Relaxed structures from a DFT study of these cases:
- an O vacancy with added S near the interface of amorphous Al2O3 on amorphous In3GaZn2O8
- an O vacancy near the interface of amorphous Al2O3 on amorphous In3GaZn2O8

They can include metastable forms and reference structures, such as a clean host or a free molecule. Learned potentials proposed many of the starting structures, and made any amorphous part.

A periodic cell (Al52Ga10In30O157SZn20, charge +2, net moment 2 μB), relaxed in r2SCAN:
270
Lattice="11 0 0 0 11 0 0 0 26.1985" pbc="T T T"
O 0.36 10.118 0.201
In 8.298 3.492 0.319
O 7.531 9.444 0.261
In 2.536 3.771 0.593
O 5.573 7.103 0.591
Zn 6.887 0.197 0.832
Zn 3.552 0.386 0.764
Ga 5.74 5.223 1.046
O 9.252 5.18 0.984
In 3.504 7.455 1.093
In 9.397 9.149 1.116
O 5.969 3.18 1.162
O 1.358 7.766 1.184
O 3.858 5.214 1.414
In 0.106 6.069 1.417
Zn 0.044 2.516 1.57
O 9.182 2.266 1.723
O 3.283 9.711 1.722
O 3.3 2.084 1.901
Zn 1.345 9.745 1.944
O 1.034 4.047 2.275
O 9.429 7.511 2.439
O 5.849 0.125 2.476
O 0.859 0.856 2.534
O 8.846 10.561 2.591
Zn 8.459 5.734 2.666
In 5.324 2.144 2.82
O 6.53 5.629 2.769
O 3.998 7.291 3.157
Ga 2.337 1.585 3.435
Zn 4.127 5.21 3.394
Ga 10.338 0.177 3.471
Zn 8.873 2.786 3.527
In 4.328 9.526 3.526
O 0.231 9.5 3.618
O 0.582 6.578 3.651
O 7.167 2.014 3.956
O 9.444 4.561 4.026
Ga 10.19 7.786 4.133
O 4.702 3.56 4.245
In 7.284 10.741 4.165
O 3.578 0.449 4.26
In 0.645 4.5 4.321
Zn 2.352 7.175 4.251
O 6.165 8.973 4.252
In 6.411 6.927 4.547
O 10.037 1.543 4.627
O 2.665 5.347 4.827
O 1.769 2.624 4.851
O 8.536 7.181 5.057
O 3.005 8.769 5.181
Zn 1.22 9.518 5.313
O 8.819 10.205 5.625
In 6.362 2.917 5.657
O 6.849 5.029 5.698
O 10.852 8.182 5.92
Zn 4.328 0.554 6.032
O 6.382 0.568 6.02
In 3.204 3.866 6.075
In 8.96 5.092 6.052
O 5.261 7.049 6.341
Zn 1.209 1.583 6.433
O 0.1 4.873 6.351
In 9.127 1.091 6.481
O 4.559 2.409 6.649
O 8.201 3.029 6.805
O 1.395 10.677 6.795
In 8.853 8.47 6.857
Zn 0.422 6.637 7.029
In 3.928 8.366 7.091
Zn 5.88 5.527 7.318
O 10.705 1.709 7.59
O 4.325 10.395 7.641
O 2.127 2.896 7.653
O 9.394 6.528 7.675
O 1.84 7.86 7.826
In 6.435 10.875 8.038
O 4.22 4.767 8.11
O 7.228 8.881 8.127
Ga 0.958 9.569 8.154
O 8.344 0.676 8.451
In 3.976 2.647 8.703
O 10.21 9.328 8.819
In 7.811 2.852 8.907
In 0.376 3.043 8.942
O 6.907 4.882 8.941
O 5.937 1.836 8.962
Zn 8.696 5.694 9.251
O 4.405 8.177 9.32
O 9.561 3.959 9.739
Zn 2.425 7.648 9.72
O 1.819 9.786 9.8
In 3.937 10.247 9.857
In 4.976 5.215 10.033
In 6.617 8.335 10.038
O 3.217 1.212 10.069
In 9.282 0.159 10.209
O 1.859 3.643 10.294
Ga 10.202 8.185 10.313
O 6.028 10.39 10.272
O 0.612 7.047 10.438
O 10.801 1.518 10.495
O 8.579 7.288 10.452
Zn 1.417 0.499 10.667
O 4.63 3.335 10.815
O 7.996 1.817 10.939
Zn 6.003 1.685 10.952
O 3.267 6.311 10.957
O 6.1 6.529 11.177
In 1.428 5.36 11.32
Ga 3.028 2.663 11.543
O 9.948 9.56 11.607
In 9.474 3.002 11.854
O 3.629 9.522 12.035
Zn 7.94 6.428 12.129
In 4.519 7.561 12.157
O 1.987 1.323 12.351
O 0.032 4.305 12.502
O 6.25 8.713 12.537
O 8.068 4.567 12.633
O 5.119 1.313 12.655
Zn 5.396 10.437 12.762
O 2.69 4.108 12.858
O 9.936 1.418 13.319
Ga 9.93 8.887 13.37
O 8.62 7.568 13.561
In 2.358 9.178 13.622
Ga 0.732 1.155 13.659
O 0.567 7.997 13.721
Al 1.189 3.972 13.8
O 3.514 7.235 13.933
O 5.437 4.011 13.994
Al 7.199 4.246 14.14
Zn 3.842 5.144 14.06
Ga 5.63 2.137 14.189
O 7.46 2.5 14.489
In 7.032 8.574 14.504
O 1.169 10.633 14.528
O 6.242 10.479 14.634
O 1.075 2.568 14.757
S 9.708 4.563 14.754
O 1.345 5.337 14.835
O 9.344 9.892 14.85
In 8.98 1.163 15.205
Al 0.712 6.947 15.172
O 7.181 5.632 15.316
O 3.108 9.325 15.597
O 5.104 1.585 15.897
Al 3.653 7.613 15.938
O 5.595 7.643 15.889
O 3.978 5.743 15.958
O 10.212 7.283 16.009
Al 8.689 6.346 16.146
Al 6.028 0.081 16.262
Al 1.818 10.403 16.257
O 2.861 3.474 16.407
Al 5.686 5.779 16.421
O 1.94 7.068 16.398
Al 9.745 8.983 16.358
Al 1.186 2.563 16.587
Al 2.237 5.171 16.589
O 8.062 8.183 16.581
O 10.295 2.031 16.656
O 7.736 0.338 16.762
O 1.996 1.023 16.864
Al 4.393 2.851 16.988
O 0.266 9.697 16.961
O 0.496 4.231 17.134
O 5.673 4.109 17.203
O 8.78 5.084 17.409
O 5.456 9.818 17.351
Al 9.748 3.536 17.474
Al 6.443 8.222 17.475
O 7.991 2.796 17.848
O 6.575 6.362 17.93
O 3.942 7.727 17.89
Al 7.208 4.35 18.105
O 2.576 10.153 18.18
Al 7.864 1.14 18.358
O 2.466 5.286 18.375
Al 4.101 9.384 18.402
O 4.146 1.935 18.454
Al 2.473 1.037 18.72
Al 0.812 9.561 18.691
O 1.35 2.504 18.759
Al 2.691 6.927 18.89
Al 1.079 4.339 19.065
O 6.421 0.527 19.185
O 1.3 7.945 19.181
O 6.794 8.517 19.209
O 9.297 0.796 19.348
O 10.091 3.428 19.266
O 10.114 9.04 19.266
O 10.976 5.684 19.493
O 0.785 0.162 19.556
Al 10.832 1.798 19.561
Al 7.172 6.775 19.674
O 7.457 4.705 19.846
Al 10.635 7.386 19.925
Al 5.011 1.478 19.968
Al 9.381 4.994 20.049
O 8.877 6.772 20.021
O 4.514 9.332 20.163
Al 6.353 9.941 20.331
Al 9.445 10.287 20.286
O 3.307 0.801 20.409
O 3.419 6.747 20.498
O 1.835 4.251 20.844
O 5.898 6.359 20.846
O 5.858 2.799 20.927
O 7.944 10.164 21.103
O 0.409 1.871 21.277
Al 6.062 4.61 21.302
Al 4.793 7.72 21.295
O 5.525 0.323 21.421
Al 0.929 0.16 21.48
Al 3.746 10.408 21.534
Al 2.917 5.46 21.583
O 0.097 7.397 21.643
O 2.027 9.777 21.551
O 9.728 4.656 21.75
O 10.388 10.369 21.747
O 6.157 8.727 21.951
Al 1.366 3.065 22.072
O 4.329 4.542 22.172
Al 6.408 1.668 22.265
Al 1.664 8.124 22.394
Al 0.121 5.742 22.569
O 3.613 8.278 22.567
O 8.101 2.128 22.681
Al 7.543 9.474 22.682
O 7.122 4.758 22.802
O 1.907 6.294 22.753
Al 8.677 3.853 22.918
O 2.759 2.371 22.965
O 0.678 4.05 23.297
O 3.928 10.868 23.341
O 0.98 0.393 23.44
Al 4.109 3.381 23.503
O 8.982 8.841 23.496
Al 10.448 9.967 23.454
O 7.011 10.968 23.636
O 5.549 2.345 23.678
Al 2.609 0.857 23.892
O 0.731 8.77 23.878
O 10.125 5.929 24.014
O 5.004 6.402 24.021
Al 8.34 1.217 24.237
Al 6.539 5.703 24.218
Al 4.119 7.856 24.197
Al 5.358 10.739 24.389
Al 9.293 7.353 24.497
O 9.784 0.273 24.574
O 9.263 3.472 24.554
O 7.57 7.043 24.829
O 5.371 9.03 24.812
Al 10.958 4.088 24.896
O 3.988 3.387 25.28
O 2.805 8.028 25.345
Al 0.459 0.699 25.366
O 2.284 0.751 25.575
Al 5.659 2.58 25.6
O 6.557 4.541 25.555
Al 1.012 8.43 25.648
O 7.421 1.737 25.661
O 5.149 0.736 25.844
O 0.341 2.45 25.807
Al 6.553 8.153 25.813
O 10.244 7.825 25.895
O 1.037 5.03 25.966

A periodic cell (Al52Ga10In30O157SZn20), relaxed in r2SCAN:
270
Lattice="11 0 0 0 11 0 0 0 26.1985" pbc="T T T"
O 7.532 9.449 0.25
O 0.363 10.127 0.19
In 8.307 3.503 0.3
In 2.533 3.77 0.589
O 5.579 7.118 0.611
Zn 6.895 0.204 0.824
Zn 3.556 0.382 0.753
O 9.249 5.187 0.982
Ga 5.739 5.228 1.05
In 3.499 7.455 1.088
In 9.396 9.144 1.106
O 5.954 3.177 1.155
O 1.35 7.773 1.169
O 3.855 5.215 1.411
In 0.104 6.071 1.405
Zn 0.04 2.49 1.568
O 9.175 2.266 1.704
O 3.281 9.713 1.719
O 3.294 2.073 1.895
Zn 1.342 9.746 1.94
O 1.033 4.029 2.253
O 9.43 7.504 2.425
O 5.854 0.112 2.464
O 0.858 0.844 2.543
O 8.846 10.551 2.581
Zn 8.46 5.72 2.677
In 5.32 2.131 2.814
O 6.528 5.623 2.769
O 3.972 7.289 3.15
Ga 2.344 1.573 3.44
Zn 4.128 5.204 3.403
Ga 10.334 0.15 3.484
Zn 8.862 2.758 3.521
In 4.318 9.51 3.531
O 0.585 6.557 3.617
O 0.234 9.482 3.611
O 7.152 1.995 3.952
O 9.438 4.533 4.015
Ga 10.188 7.758 4.127
O 4.701 3.547 4.234
In 7.284 10.724 4.173
O 3.601 0.448 4.259
In 0.65 4.481 4.301
Zn 2.343 7.16 4.27
O 6.159 8.957 4.25
O 10.004 1.517 4.62
In 6.427 6.91 4.567
O 1.768 2.614 4.844
O 2.667 5.327 4.824
O 8.543 7.158 5.043
O 2.987 8.772 5.179
Zn 1.2 9.507 5.33
O 8.834 10.172 5.614
In 6.343 2.91 5.653
O 6.856 5.019 5.698
O 10.86 8.135 5.895
Zn 4.347 0.545 6.045
O 6.411 0.55 6.04
In 3.18 3.87 6.126
In 8.968 5.035 6.063
O 0.114 4.871 6.304
O 5.191 6.975 6.293
Zn 1.182 1.589 6.44
In 9.099 1.054 6.496
O 4.554 2.401 6.654
O 8.15 2.996 6.804
O 1.279 10.675 6.812
In 8.885 8.436 6.879
Zn 0.424 6.603 7.042
In 3.928 8.339 7.092
Zn 5.866 5.504 7.326
O 10.635 1.908 7.474
O 4.33 10.373 7.625
O 2.122 2.849 7.665
O 9.388 6.46 7.666
O 1.843 7.81 7.801
O 4.201 4.73 8.117
O 7.189 8.806 8.054
In 6.447 10.833 8.066
Ga 0.949 9.501 8.155
O 8.368 0.626 8.491
In 3.954 2.604 8.73
O 10.203 9.193 8.745
In 7.803 2.818 8.918
O 6.874 4.862 8.937
O 5.931 1.805 8.999
In 0.356 2.975 9.017
O 4.386 8.123 9.245
Zn 8.687 5.643 9.266
O 9.511 3.901 9.744
Zn 2.418 7.61 9.736
O 1.834 9.699 9.78
In 3.964 10.186 9.883
In 6.591 8.241 9.978
O 3.233 1.142 10.052
In 4.945 5.182 10.059
O 6.078 10.285 10.237
In 9.217 0.168 10.338
O 1.885 3.62 10.274
Ga 10.186 8.128 10.294
O 10.849 1.388 10.402
O 0.602 6.992 10.417
O 8.555 7.242 10.438
Zn 1.45 0.411 10.649
O 4.58 3.308 10.864
Zn 5.967 1.745 11.003
O 7.969 1.807 10.978
O 3.265 6.294 10.99
O 6.05 6.534 11.155
In 1.446 5.322 11.373
Ga 2.951 2.662 11.594
O 9.926 9.523 11.573
In 9.299 3.11 11.979
O 3.667 9.481 11.99
Zn 7.902 6.394 12.151
O 2.029 1.214 12.336
In 4.509 7.475 12.288
O 10.935 4.352 12.39
O 7.808 4.53 12.528
O 6.244 8.633 12.613
O 5.128 1.235 12.668
Zn 5.432 10.366 12.781
O 2.51 4.028 12.92
O 9.971 1.435 13.277
Ga 9.94 8.872 13.36
O 8.646 7.549 13.533
Ga 0.767 1.208 13.637
In 2.398 9.287 13.634
O 0.596 8.065 13.717
Al 0.794 4.084 13.908
O 3.433 7.444 14.004
O 5.499 3.897 14.148
Ga 5.716 2.038 14.192
Al 7.337 4.204 14.225
Zn 3.705 4.572 14.344
O 7.521 2.369 14.381
O 1.175 10.696 14.549
In 7.075 8.533 14.551
O 6.268 10.453 14.655
O 1.067 2.603 14.762
O 1.422 5.406 14.823
O 9.37 9.897 14.83
S 9.599 4.338 14.988
In 9.075 1.197 15.229
Al 0.764 6.998 15.158
O 7.162 5.662 15.371
O 3.127 9.412 15.66
O 5.168 1.568 15.932
O 3.982 5.787 15.918
Al 3.652 7.661 15.897
O 5.595 7.689 15.921
O 10.22 7.274 15.961
Al 8.779 6.199 16.124
Al 6.088 0.071 16.274
O 2.952 3.517 16.302
Al 9.749 8.972 16.336
Al 1.818 10.451 16.263
Al 5.681 5.829 16.425
O 1.942 7.122 16.445
Al 1.22 2.576 16.579
Al 2.243 5.22 16.581
O 8.078 8.236 16.601
O 7.791 0.357 16.77
O 10.389 1.971 16.778
O 2.074 1.065 16.859
Al 4.457 2.867 16.97
O 0.269 9.714 16.957
O 0.603 4.255 17.14
O 5.676 4.157 17.237
Al 9.769 3.617 17.321
O 5.495 9.851 17.395
Al 6.473 8.243 17.49
O 8.813 5.205 17.627
O 8.001 2.859 17.783
O 3.948 7.761 17.895
O 6.541 6.403 17.975
Al 7.219 4.41 18.121
O 2.578 10.198 18.221
Al 7.893 1.209 18.331
O 2.513 5.303 18.372
Al 4.102 9.412 18.38
O 4.169 1.986 18.452
Al 2.51 1.075 18.708
Al 0.812 9.588 18.683
O 1.407 2.526 18.765
Al 2.687 6.959 18.859
Al 1.093 4.361 19.027
O 6.452 0.597 19.188
O 10.133 3.473 19.183
O 1.307 7.985 19.198
O 6.817 8.556 19.235
O 10.115 9.073 19.272
O 9.288 0.853 19.363
O 0.766 0.186 19.546
Al 10.841 1.841 19.484
O 0.019 5.729 19.494
Al 7.182 6.812 19.684
O 7.434 4.719 19.879
Al 9.396 5.021 19.946
Al 10.636 7.42 19.923
Al 5.031 1.528 19.955
O 8.886 6.798 20.042
O 4.524 9.377 20.159
Al 6.366 9.993 20.309
Al 9.448 10.335 20.271
O 3.322 0.853 20.407
O 3.422 6.786 20.482
O 1.853 4.276 20.831
O 5.849 2.839 20.939
O 5.911 6.409 20.873
O 7.95 10.2 21.103
O 0.407 1.903 21.241
Al 6.083 4.652 21.288
Al 4.79 7.767 21.271
Al 0.923 0.195 21.44
O 5.535 0.364 21.414
Al 3.758 10.464 21.509
Al 2.924 5.492 21.557
O 0.093 7.441 21.644
O 2.041 9.823 21.557
O 9.736 4.67 21.685
O 10.39 10.399 21.74
Al 1.37 3.088 22.038
O 6.142 8.773 21.971
O 4.336 4.585 22.176
Al 6.409 1.71 22.255
Al 1.669 8.146 22.377
Al 0.109 5.757 22.52
O 3.607 8.273 22.568
O 8.102 2.153 22.671
O 1.895 6.307 22.729
Al 7.546 9.503 22.669
O 7.134 4.781 22.806
Al 8.7 3.885 22.88
O 2.76 2.396 22.955
O 0.669 4.058 23.272
O 3.935 10.891 23.328
O 0.974 0.425 23.439
Al 10.454 9.988 23.437
Al 4.109 3.411 23.491
O 8.983 8.864 23.485
O 7.017 10.986 23.64
O 5.551 2.373 23.677
Al 2.61 0.877 23.874
O 0.739 8.797 23.87
O 10.104 5.942 23.967
O 5.003 6.405 24.078
Al 8.344 1.24 24.223
Al 6.546 5.712 24.221
Al 4.116 7.861 24.193
Al 5.363 10.746 24.375
O 9.271 3.482 24.531
Al 9.291 7.37 24.469
O 9.781 0.287 24.566
O 7.572 7.059 24.825
O 5.359 9.043 24.819
Al 10.969 4.082 24.874
Al 0.466 0.705 25.344
O 3.984 3.4 25.273
O 2.803 8.033 25.342
O 2.293 0.757 25.561
Al 5.655 2.588 25.594
O 6.566 4.555 25.564
Al 1.01 8.442 25.636
O 7.423 1.753 25.65
O 5.153 0.744 25.834
O 0.346 2.453 25.799
Al 6.545 8.159 25.809
O 10.243 7.83 25.873
O 1.032 5.034 25.95

A periodic cell (Al52Ga10In30O157SZn20, charge +4), relaxed in r2SCAN:
270
Lattice="11 0 0 0 11 0 0 0 26.1985" pbc="T T T"
O 0.328 10.019 0.216
O 7.532 9.439 0.266
In 8.255 3.472 0.404
In 2.559 3.726 0.641
O 5.552 7.118 0.641
Zn 6.914 0.203 0.798
Zn 3.59 0.312 0.764
O 9.229 5.123 1.075
Ga 5.745 5.232 1.056
In 3.481 7.417 1.108
In 9.395 9.078 1.08
O 5.978 3.172 1.169
O 1.33 7.684 1.192
O 3.861 5.189 1.427
In 0.096 5.984 1.423
Zn 0.068 2.422 1.611
O 9.205 2.209 1.732
O 3.283 9.641 1.735
O 3.311 2.019 1.912
Zn 1.345 9.676 1.946
O 1.05 3.967 2.306
O 9.464 7.46 2.421
O 5.859 0.085 2.455
O 0.875 0.762 2.542
O 8.869 10.489 2.583
Zn 8.463 5.718 2.743
In 5.337 2.101 2.799
O 6.533 5.595 2.792
O 3.995 7.232 3.188
Ga 2.338 1.512 3.437
Zn 4.129 5.172 3.399
Ga 10.344 0.093 3.485
Zn 8.917 2.74 3.531
In 4.334 9.466 3.53
O 0.249 9.42 3.635
O 0.578 6.478 3.695
O 7.194 1.981 3.918
O 9.504 4.495 4.119
Ga 10.218 7.729 4.109
In 7.302 10.693 4.119
O 4.709 3.516 4.242
O 3.559 0.368 4.268
Zn 2.342 7.112 4.259
O 6.167 8.933 4.273
In 0.668 4.407 4.375
O 10.095 1.505 4.603
In 6.384 6.885 4.552
O 1.795 2.548 4.879
O 2.64 5.285 4.86
O 8.544 7.106 5.013
O 2.991 8.705 5.198
Zn 1.218 9.463 5.328
In 6.404 2.855 5.622
O 8.877 10.183 5.568
O 6.845 4.972 5.701
O 10.863 8.092 5.925
Zn 4.349 0.491 6.001
O 6.383 0.513 5.958
In 3.285 3.787 6.025
In 8.944 5.039 6.092
O 5.246 6.979 6.355
In 9.224 1.055 6.458
Zn 1.273 1.5 6.486
O 4.622 2.339 6.646
O 0.134 4.719 6.606
O 8.228 2.976 6.789
In 8.864 8.417 6.76
O 1.355 10.602 6.83
Zn 0.401 6.58 7.065
In 3.902 8.297 7.08
Zn 5.882 5.453 7.315
O 10.748 1.752 7.607
O 2.215 2.872 7.643
O 4.324 10.335 7.63
O 9.352 6.478 7.672
O 1.819 7.775 7.865
O 7.198 8.836 7.925
In 6.441 10.841 7.961
O 4.226 4.718 8.114
Ga 0.969 9.49 8.192
O 8.354 0.603 8.37
In 0.402 3.419 8.576
In 4.041 2.586 8.676
In 7.849 2.788 8.873
O 10.224 9.243 8.857
O 5.967 1.764 8.979
O 6.904 4.814 8.962
Zn 8.673 5.653 9.284
O 4.374 8.086 9.313
O 9.6 3.918 9.684
Zn 2.373 7.533 9.748
In 6.575 8.218 9.759
O 1.864 9.689 9.823
In 3.963 10.212 9.825
O 3.214 1.18 10.047
In 4.948 5.191 10.021
In 9.27 10.976 10.085
O 6.07 10.244 10.197
O 10.795 1.286 10.419
O 1.597 3.64 10.422
O 8.544 7.303 10.392
Ga 10.222 8.107 10.367
Zn 1.447 0.435 10.634
O 0.595 6.936 10.569
O 4.561 3.314 10.782
Zn 6.032 1.69 10.937
O 8.028 1.779 10.871
O 3.252 6.257 11.026
O 6.076 6.559 11.103
Ga 2.936 2.657 11.446
In 9.767 2.671 11.579
In 1.446 5.322 11.597
O 9.975 9.513 11.61
In 4.516 7.65 12.048
O 3.668 9.602 12.047
Zn 7.743 6.897 12.148
O 1.974 1.337 12.34
O 10.742 4.313 12.57
O 5.278 1.333 12.659
O 6.252 8.651 12.656
Zn 5.449 10.436 12.788
O 2.806 4.059 12.948
O 8.334 5.009 12.887
O 9.934 1.344 13.29
Ga 9.981 8.97 13.395
Ga 0.728 1.15 13.643
O 8.632 7.728 13.609
In 2.379 9.178 13.623
S 9.818 5.053 13.679
O 0.578 8.022 13.771
O 5.609 4.145 13.917
Zn 4.091 5.355 13.944
O 3.575 7.273 13.881
Ga 5.787 2.233 14.137
Al 7.33 4.379 14.273
O 7.6 2.647 14.509
Al 2.003 3.75 14.464
O 1.21 10.646 14.522
In 7.069 8.672 14.595
O 6.284 10.576 14.649
O 0.921 2.513 14.827
O 1.312 5.302 14.803
O 9.404 9.946 14.902
In 8.978 1.136 15.189
Al 0.631 6.895 15.164
O 7.311 5.722 15.428
O 3.149 9.345 15.587
O 5.164 1.713 15.833
O 4.024 5.819 15.936
O 5.637 7.717 15.936
O 10.119 7.212 16.048
Al 3.657 7.653 15.954
O 2.925 3.574 16.058
Al 6.012 0.17 16.276
Al 1.864 10.421 16.253
Al 5.728 5.88 16.442
O 1.912 7.087 16.354
Al 9.804 8.996 16.382
Al 2.205 5.262 16.588
Al 8.521 6.518 16.582
O 10.215 2.006 16.701
Al 0.998 2.461 16.671
O 8.091 8.362 16.703
O 7.718 0.39 16.759
O 2.051 1.07 16.825
Al 4.419 2.942 16.92
O 0.324 9.698 16.953
O 0.525 4.198 17.114
O 5.679 4.215 17.215
O 5.421 9.896 17.358
Al 9.726 3.522 17.514
O 8.818 5.043 17.476
Al 6.444 8.36 17.519
O 7.97 2.796 17.888
O 6.774 6.462 17.868
O 3.947 7.741 17.899
Al 7.212 4.335 18.153
O 2.589 10.193 18.152
O 2.503 5.265 18.343
Al 7.868 1.138 18.375
O 4.149 2.057 18.398
Al 4.09 9.405 18.43
Al 2.507 1.067 18.703
O 1.338 2.489 18.71
Al 0.841 9.58 18.697
Al 2.714 6.913 18.918
Al 1.084 4.332 19.065
O 6.403 0.559 19.165
O 1.338 7.959 19.167
O 10.139 9.049 19.237
O 9.305 0.787 19.349
O 10.124 3.422 19.269
O 6.757 8.554 19.25
O -0.001 5.705 19.424
O 0.803 0.17 19.559
Al 10.833 1.782 19.593
Al 7.19 6.819 19.72
O 7.455 4.764 19.855
Al 10.671 7.399 19.907
Al 5.04 1.557 19.952
Al 9.4 5.015 20.005
O 8.908 6.803 19.971
O 4.49 9.355 20.181
O 3.349 0.857 20.343
Al 9.444 10.27 20.283
Al 6.328 9.988 20.365
O 3.413 6.732 20.518
O 1.832 4.245 20.84
O 5.887 2.841 20.938
O 5.894 6.394 20.855
O 7.939 10.176 21.093
O 0.426 1.863 21.282
Al 6.072 4.638 21.347
Al 4.774 7.744 21.328
O 5.529 0.382 21.399
Al 0.921 0.15 21.515
O 2.062 9.806 21.547
Al 3.763 10.496 21.506
Al 2.899 5.461 21.619
O 0.106 7.408 21.623
O 9.789 4.639 21.666
O 10.386 10.346 21.743
O 6.123 8.782 21.974
Al 1.353 3.071 22.087
O 4.323 4.558 22.197
Al 6.468 1.688 22.306
Al 1.664 8.125 22.404
Al 0.067 5.74 22.561
O 3.573 8.219 22.598
O 8.136 2.261 22.691
Al 7.517 9.543 22.697
O 7.143 4.837 22.828
O 1.844 6.261 22.777
O 2.743 2.382 22.994
Al 8.769 4.052 22.997
O 0.615 4.021 23.323
O 3.947 10.888 23.308
O 0.989 0.385 23.435
Al 4.105 3.39 23.524
O 8.937 8.852 23.497
Al 10.404 9.946 23.453
O 6.997 0.056 23.587
O 5.557 2.385 23.687
O 9.795 5.848 23.817
Al 2.619 0.84 23.898
O 0.706 8.76 23.872
O 4.962 6.388 24.083
Al 4.097 7.856 24.229
Al 8.495 1.447 24.264
Al 6.512 5.724 24.252
Al 5.376 10.761 24.367
Al 9.205 7.336 24.458
O 9.799 0.276 24.575
O 9.309 3.319 24.608
O 5.342 9.053 24.827
O 7.509 7.072 24.869
Al 0.04 3.815 24.959
O 3.976 3.361 25.305
Al 0.492 0.567 25.375
O 2.773 7.991 25.363
O 2.31 0.584 25.57
Al 5.663 2.571 25.597
O 6.566 4.554 25.58
Al 0.986 8.357 25.64
O 7.43 1.749 25.669
O 5.159 0.738 25.84
O 10.235 7.715 25.834
Al 6.509 8.176 25.845
O 0.427 2.297 25.858
O 0.989 4.913 25.973
